Relaxed structures from a DFT study of CH2CCC adsorbed on Co/Si-terminated CoSi(100)

They can include metastable forms and reference structures, such as a clean host or a free molecule. Learned potentials proposed many of the starting structures, and made any amorphous part.

A slab (C4Co48H2Si48), relaxed in rev-vdW-DF2 with the first 48 atoms held:
102
Lattice="12.4992 0 0 -3.1248 9.3744 0 0 0 22.5" pbc="T T F"
Co 0 2.219 6
Co 6.25 2.219 6
Co 3.125 5.344 6
Co 9.374 5.344 6
Co 0 8.469 6
Co 6.25 8.469 6
Si 0.983 0 6.055
Si 7.232 0 6.055
Si 4.107 3.125 6.055
Si 10.357 3.125 6.055
Si 0.983 6.25 6.055
Si 7.232 6.25 6.055
Si 4.687 0.58 6.874
Si 10.937 0.58 6.874
Co 2.468 1.562 6.929
Co 8.718 1.562 6.929
Si 1.562 3.704 6.874
Si 7.812 3.704 6.874
Co -0.657 4.687 6.929
Co 5.593 4.687 6.929
Si -1.562 6.829 6.874
Si 4.687 6.829 6.874
Co 2.468 7.812 6.929
Co 8.718 7.812 6.929
Co 4.687 2.468 8.21
Co 10.937 2.468 8.21
Co 1.562 5.593 8.21
Co 7.812 5.593 8.21
Co -1.562 8.718 8.21
Co 4.687 8.718 8.21
Si 0.58 1.562 8.264
Si 6.829 1.562 8.264
Si 3.704 4.687 8.264
Si 9.954 4.687 8.264
Si 0.58 7.812 8.264
Si 6.829 7.812 8.264
Co 5.344 0 9.139
Co 11.594 0 9.139
Si 3.125 0.983 9.084
Si 9.374 0.983 9.084
Co 2.219 3.125 9.139
Co 8.469 3.125 9.139
Si 0 4.107 9.084
Si 6.25 4.107 9.084
Co -0.906 6.25 9.139
Co 5.344 6.25 9.139
Si 3.125 7.232 9.084
Si 9.374 7.232 9.084
Co 0.002 2.225 10.442
Co 6.258 2.209 10.426
Co 3.133 5.342 10.424
Co 9.378 5.343 10.399
Co 0.023 8.462 10.428
Co 6.257 8.469 10.432
Si 7.233 0.005 10.508
Si 4.108 3.12 10.492
Si 10.358 3.116 10.502
Si 0.982 6.247 10.504
Si 7.226 6.258 10.468
Si -2.133 9.371 10.488
Si 4.699 0.562 11.308
Si 10.945 0.564 11.294
Co 2.49 1.527 11.308
Si 1.587 3.694 11.294
Si 7.79 3.697 11.293
Co 5.598 4.665 11.3
Si -1.531 6.836 11.299
Si 4.687 6.827 11.306
Co 2.489 7.785 11.324
Co 8.742 7.79 11.282
Co 8.73 1.555 11.364
Co -0.64 4.662 11.37
Co 4.75 2.492 12.61
Si 9.926 4.799 12.639
Co 1.592 5.6 12.628
Co 7.833 5.646 12.58
Co -1.502 8.721 12.611
Co 10.974 2.448 12.654
Co 4.723 8.745 12.652
Si 0.644 1.541 12.84
Si 6.869 1.584 12.849
Si 3.735 4.682 12.85
Si 6.877 7.761 12.832
Si 0.596 7.748 12.887
Co 2.265 3.056 13.396
Co 5.324 6.204 13.415
Co 2.209 9.324 13.414
Co 8.504 9.299 13.384
Si 9.469 0.735 13.473
Si 3.235 0.925 13.465
Co 8.5 3.249 13.452
Si 6.329 4.099 13.464
Co -1.01 6.137 13.545
Si 3.2 7.186 13.48
Si 9.445 7.223 13.465
Si 0.212 4.017 13.572
C 10.284 3.486 14.435
C 9.863 2.212 14.463
C -1.146 4.429 14.822
C -1.269 5.61 15.577
H -0.372 6.056 16.015
H 10.288 5.834 16.086

A slab (C4Co48H2Si48), relaxed in rev-vdW-DF2 with the first 48 atoms held:
102
Lattice="12.4992 0 0 -3.1248 9.3744 0 0 0 22.5" pbc="T T F"
Co 0 2.219 6
Co 6.25 2.219 6
Co 3.125 5.344 6
Co 9.374 5.344 6
Co 0 8.469 6
Co 6.25 8.469 6
Si 0.983 0 6.055
Si 7.232 0 6.055
Si 4.107 3.125 6.055
Si 10.357 3.125 6.055
Si 0.983 6.25 6.055
Si 7.232 6.25 6.055
Si 4.687 0.58 6.874
Si 10.937 0.58 6.874
Co 2.468 1.562 6.929
Co 8.718 1.562 6.929
Si 1.562 3.704 6.874
Si 7.812 3.704 6.874
Co -0.657 4.687 6.929
Co 5.593 4.687 6.929
Si -1.562 6.829 6.874
Si 4.687 6.829 6.874
Co 2.468 7.812 6.929
Co 8.718 7.812 6.929
Co 4.687 2.468 8.21
Co 10.937 2.468 8.21
Co 1.562 5.593 8.21
Co 7.812 5.593 8.21
Co -1.562 8.718 8.21
Co 4.687 8.718 8.21
Si 0.58 1.562 8.264
Si 6.829 1.562 8.264
Si 3.704 4.687 8.264
Si 9.954 4.687 8.264
Si 0.58 7.812 8.264
Si 6.829 7.812 8.264
Co 5.344 0 9.139
Co 11.594 0 9.139
Si 3.125 0.983 9.084
Si 9.374 0.983 9.084
Co 2.219 3.125 9.139
Co 8.469 3.125 9.139
Si 0 4.107 9.084
Si 6.25 4.107 9.084
Co -0.906 6.25 9.139
Co 5.344 6.25 9.139
Si 3.125 7.232 9.084
Si 9.374 7.232 9.084
Co -0.006 2.215 10.421
Co 6.272 2.215 10.418
Co 3.156 5.347 10.417
Co 9.394 5.339 10.435
Co 0.003 8.475 10.426
Co 6.248 8.457 10.434
Si 4.121 3.114 10.453
Si 10.357 3.132 10.507
Si 0.982 6.271 10.475
Si 7.239 6.253 10.498
Si -2.149 9.37 10.487
Si 4.106 9.37 10.495
Si 10.935 0.547 11.306
Si 4.676 0.588 11.287
Co 8.73 1.535 11.319
Co 2.468 1.551 11.306
Si 1.561 3.671 11.267
Si 7.826 3.707 11.304
Co 5.641 4.676 11.282
Si -1.54 6.821 11.324
Si 4.667 6.827 11.347
Co 2.466 7.809 11.33
Co 8.729 7.774 11.325
Co -0.627 4.672 11.38
Co 1.637 5.537 12.546
Co 10.947 2.441 12.629
Co 4.726 2.498 12.582
Co 7.865 5.625 12.642
Co 4.718 8.747 12.642
Co -1.535 8.766 12.607
Si 3.823 4.597 12.674
Si 6.855 1.588 12.834
Si 0.591 7.896 12.802
Si 0.614 1.519 12.854
Si 9.995 4.705 12.862
Si 6.817 7.759 12.867
Co 5.251 0.1 13.445
Co 8.466 3.089 13.404
Co 2.203 3.151 13.404
Co 8.443 9.291 13.421
Si 9.442 0.923 13.481
Si 3.155 1.029 13.509
Si -0.035 3.854 13.528
Si 6.347 4.071 13.487
Co -0.806 6.246 13.501
Co 5.242 6.172 13.505
Si 9.514 7.204 13.485
Si 3.141 7.542 13.668
C 3.04 5.755 14.082
C 1.96 4.83 14.406
C 0.544 5.085 14.807
C -0.125 6.117 15.498
H 0.457 6.951 15.909
H -1.038 5.875 16.047

A slab (C4Co48H2Si48), relaxed in rev-vdW-DF2 with the first 48 atoms held:
102
Lattice="12.4992 0 0 -3.1248 9.3744 0 0 0 22.5" pbc="T T F"
Co 0 2.219 6
Co 6.25 2.219 6
Co 3.125 5.344 6
Co 9.374 5.344 6
Co 0 8.469 6
Co 6.25 8.469 6
Si 0.983 0 6.055
Si 7.232 0 6.055
Si 4.107 3.125 6.055
Si 10.357 3.125 6.055
Si 0.983 6.25 6.055
Si 7.232 6.25 6.055
Si 4.687 0.58 6.874
Si 10.937 0.58 6.874
Co 2.468 1.562 6.929
Co 8.718 1.562 6.929
Si 1.562 3.704 6.874
Si 7.812 3.704 6.874
Co -0.657 4.687 6.929
Co 5.593 4.687 6.929
Si -1.562 6.829 6.874
Si 4.687 6.829 6.874
Co 2.468 7.812 6.929
Co 8.718 7.812 6.929
Co 4.687 2.468 8.21
Co 10.937 2.468 8.21
Co 1.562 5.593 8.21
Co 7.812 5.593 8.21
Co -1.562 8.718 8.21
Co 4.687 8.718 8.21
Si 0.58 1.562 8.264
Si 6.829 1.562 8.264
Si 3.704 4.687 8.264
Si 9.954 4.687 8.264
Si 0.58 7.812 8.264
Si 6.829 7.812 8.264
Co 5.344 0 9.139
Co 11.594 0 9.139
Si 3.125 0.983 9.084
Si 9.374 0.983 9.084
Co 2.219 3.125 9.139
Co 8.469 3.125 9.139
Si 0 4.107 9.084
Si 6.25 4.107 9.084
Co -0.906 6.25 9.139
Co 5.344 6.25 9.139
Si 3.125 7.232 9.084
Si 9.374 7.232 9.084
Co -0.003 2.212 10.421
Co 6.277 2.211 10.417
Si 4.126 3.105 10.448
Co 3.126 5.338 10.419
Co 9.386 5.342 10.432
Co 0.009 8.473 10.438
Co 6.256 8.466 10.426
Si 0.977 0.01 10.502
Si 10.358 3.125 10.511
Si 0.972 6.252 10.51
Si 7.237 6.265 10.484
Si 4.111 9.364 10.495
Si 4.695 0.562 11.295
Si 10.939 0.57 11.311
Co 8.748 1.535 11.315
Co 2.469 1.566 11.332
Si 1.537 3.682 11.276
Si 7.831 3.694 11.3
Co -0.647 4.672 11.332
Co 5.655 4.671 11.277
Si -1.572 6.848 11.288
Si 4.688 6.816 11.341
Co 8.719 7.799 11.312
Co 2.478 7.764 11.365
Co 4.748 2.476 12.561
Si 3.799 4.611 12.585
Co 1.556 5.5 12.646
Co 7.819 5.626 12.614
Co 4.731 8.729 12.621
Co -1.524 8.776 12.627
Co 10.987 2.49 12.67
Si 6.877 1.557 12.845
Si 9.93 4.721 12.845
Si 0.624 1.57 12.88
Si 0.601 7.834 12.859
Si 6.822 7.751 12.894
Co 5.303 0.039 13.425
Co 2.344 3.126 13.428
Co 8.469 3.076 13.406
Co -0.971 6.269 13.376
Co 8.436 9.334 13.417
Si 9.452 0.928 13.476
Si 3.204 0.978 13.49
Si 6.368 4.023 13.48
Co 5.295 6.023 13.533
Si 9.435 7.229 13.467
Si -0.195 4.1 13.562
Si 3.166 7.427 13.601
C 2.58 4.931 14.381
C 1.324 4.455 14.502
C 3.571 5.975 14.732
C 4.728 5.887 15.539
H 5.141 6.802 15.973
H 4.926 4.966 16.093

A slab (C4Co48H2Si48), relaxed in rev-vdW-DF2 with the first 48 atoms held:
102
Lattice="12.4992 0 0 -3.1248 9.3744 0 0 0 22.5" pbc="T T F"
Co 0 2.219 6
Co 6.25 2.219 6
Co 3.125 5.344 6
Co 9.374 5.344 6
Co 0 8.469 6
Co 6.25 8.469 6
Si 0.983 0 6.055
Si 7.232 0 6.055
Si 4.107 3.125 6.055
Si 10.357 3.125 6.055
Si 0.983 6.25 6.055
Si 7.232 6.25 6.055
Si 4.687 0.58 6.874
Si 10.937 0.58 6.874
Co 2.468 1.562 6.929
Co 8.718 1.562 6.929
Si 1.562 3.704 6.874
Si 7.812 3.704 6.874
Co -0.657 4.687 6.929
Co 5.593 4.687 6.929
Si -1.562 6.829 6.874
Si 4.687 6.829 6.874
Co 2.468 7.812 6.929
Co 8.718 7.812 6.929
Co 4.687 2.468 8.21
Co 10.937 2.468 8.21
Co 1.562 5.593 8.21
Co 7.812 5.593 8.21
Co -1.562 8.718 8.21
Co 4.687 8.718 8.21
Si 0.58 1.562 8.264
Si 6.829 1.562 8.264
Si 3.704 4.687 8.264
Si 9.954 4.687 8.264
Si 0.58 7.812 8.264
Si 6.829 7.812 8.264
Co 5.344 0 9.139
Co 11.594 0 9.139
Si 3.125 0.983 9.084
Si 9.374 0.983 9.084
Co 2.219 3.125 9.139
Co 8.469 3.125 9.139
Si 0 4.107 9.084
Si 6.25 4.107 9.084
Co -0.906 6.25 9.139
Co 5.344 6.25 9.139
Si 3.125 7.232 9.084
Si 9.374 7.232 9.084
Co 0.026 2.209 10.412
Co 6.241 2.215 10.418
Si 10.375 3.103 10.442
Co 3.137 5.341 10.435
Co 9.385 5.329 10.433
Co -0.001 8.463 10.426
Co 6.254 8.472 10.429
Si 7.226 0 10.493
Si 4.109 3.14 10.516
Si 0.983 6.257 10.492
Si 7.233 6.257 10.494
Si -2.139 9.372 10.491
Si 4.676 0.574 11.303
Si 10.94 0.565 11.281
Co 2.492 1.542 11.316
Co 8.71 1.565 11.334
Si 1.571 3.704 11.301
Si 7.791 3.687 11.29
Co -0.608 4.668 11.271
Co 5.631 4.67 11.347
Si -1.587 6.824 11.333
Si 4.684 6.835 11.295
Co 2.466 7.792 11.312
Co 8.724 7.796 11.331
Co 10.989 2.467 12.564
Si 10.066 4.541 12.637
Co 7.893 5.538 12.649
Co 1.571 5.623 12.633
Co -1.51 8.751 12.624
Co 4.723 8.757 12.618
Co 4.738 2.511 12.658
Si 6.823 1.538 12.777
Si 0.618 1.58 12.832
Si 3.701 4.719 12.867
Si 0.569 7.762 12.866
Si 6.869 7.828 12.854
Co 11.539 0.07 13.433
Co 2.206 3.091 13.404
Co 5.307 6.27 13.394
Co 2.178 9.327 13.407
Si 9.453 0.922 13.477
Si 3.214 0.954 13.478
Co 8.528 3.003 13.51
Si 0.08 4.053 13.482
Co -1.034 6.141 13.484
Si 3.194 7.224 13.47
Si 6.11 4.14 13.647
Si 9.439 7.536 13.654
C 9.479 5.756 14.148
C 8.475 4.822 14.386
C 7.514 3.907 14.937
C 7.998 2.715 15.537
H 7.289 1.912 15.757
H 8.902 2.742 16.152

A slab (C4Co48H2Si48), relaxed in rev-vdW-DF2 with the first 48 atoms held:
102
Lattice="12.4992 0 0 -3.1248 9.3744 0 0 0 22.5" pbc="T T F"
Co 0 2.219 6
Co 6.25 2.219 6
Co 3.125 5.344 6
Co 9.374 5.344 6
Co 0 8.469 6
Co 6.25 8.469 6
Si 0.983 0 6.055
Si 7.232 0 6.055
Si 4.107 3.125 6.055
Si 10.357 3.125 6.055
Si 0.983 6.25 6.055
Si 7.232 6.25 6.055
Si 4.687 0.58 6.874
Si 10.937 0.58 6.874
Co 2.468 1.562 6.929
Co 8.718 1.562 6.929
Si 1.562 3.704 6.874
Si 7.812 3.704 6.874
Co -0.657 4.687 6.929
Co 5.593 4.687 6.929
Si -1.562 6.829 6.874
Si 4.687 6.829 6.874
Co 2.468 7.812 6.929
Co 8.718 7.812 6.929
Co 4.687 2.468 8.21
Co 10.937 2.468 8.21
Co 1.562 5.593 8.21
Co 7.812 5.593 8.21
Co -1.562 8.718 8.21
Co 4.687 8.718 8.21
Si 0.58 1.562 8.264
Si 6.829 1.562 8.264
Si 3.704 4.687 8.264
Si 9.954 4.687 8.264
Si 0.58 7.812 8.264
Si 6.829 7.812 8.264
Co 5.344 0 9.139
Co 11.594 0 9.139
Si 3.125 0.983 9.084
Si 9.374 0.983 9.084
Co 2.219 3.125 9.139
Co 8.469 3.125 9.139
Si 0 4.107 9.084
Si 6.25 4.107 9.084
Co -0.906 6.25 9.139
Co 5.344 6.25 9.139
Si 3.125 7.232 9.084
Si 9.374 7.232 9.084
Co 0.005 2.218 10.433
Co 6.25 2.215 10.424
Co 3.153 5.33 10.408
Co 9.377 5.349 10.423
Si 1 6.224 10.439
Co 0.002 8.456 10.44
Co 6.259 8.467 10.433
Si 0.982 0.001 10.526
Si 7.233 0.011 10.487
Si 4.108 3.121 10.491
Si 10.35 3.135 10.501
Si 7.235 6.264 10.503
Si 4.667 0.576 11.329
Si 10.929 0.596 11.286
Co 8.712 1.548 11.307
Si 1.561 3.683 11.285
Si 7.808 3.699 11.3
Co -0.666 4.69 11.335
Co 5.614 4.667 11.31
Si -1.574 6.812 11.303
Si 4.697 6.827 11.298
Co 2.524 7.792 11.258
Co 8.753 7.8 11.337
Co 2.471 1.539 11.351
Co 4.735 2.501 12.619
Co 10.97 2.515 12.621
Co 1.623 5.592 12.551
Co 7.853 5.623 12.629
Si 0.7 7.677 12.607
Co 4.687 8.753 12.624
Co -1.5 8.621 12.712
Si 3.748 4.707 12.834
Si 6.807 7.853 12.837
Si 6.819 1.519 12.864
Si 0.618 1.58 12.899
Si 9.97 4.699 12.865
Co 11.54 0.029 13.378
Co 8.431 3.085 13.404
Co 2.164 3.203 13.436
Co 5.336 6.216 13.402
Si 9.437 0.98 13.462
Si 0.075 4.068 13.483
Si 6.332 4.077 13.471
Co -0.813 6.17 13.499
Si 3.208 7.174 13.478
Co 2.114 9.253 13.479
Si 9.161 7.257 13.638
Si 3.184 1.292 13.665
C 0.214 8.901 14.159
C -0.694 7.901 14.499
C -1.547 6.978 15.014
C 9.638 6.979 15.58
H 9.227 6.005 15.866
H 9.356 7.806 16.243
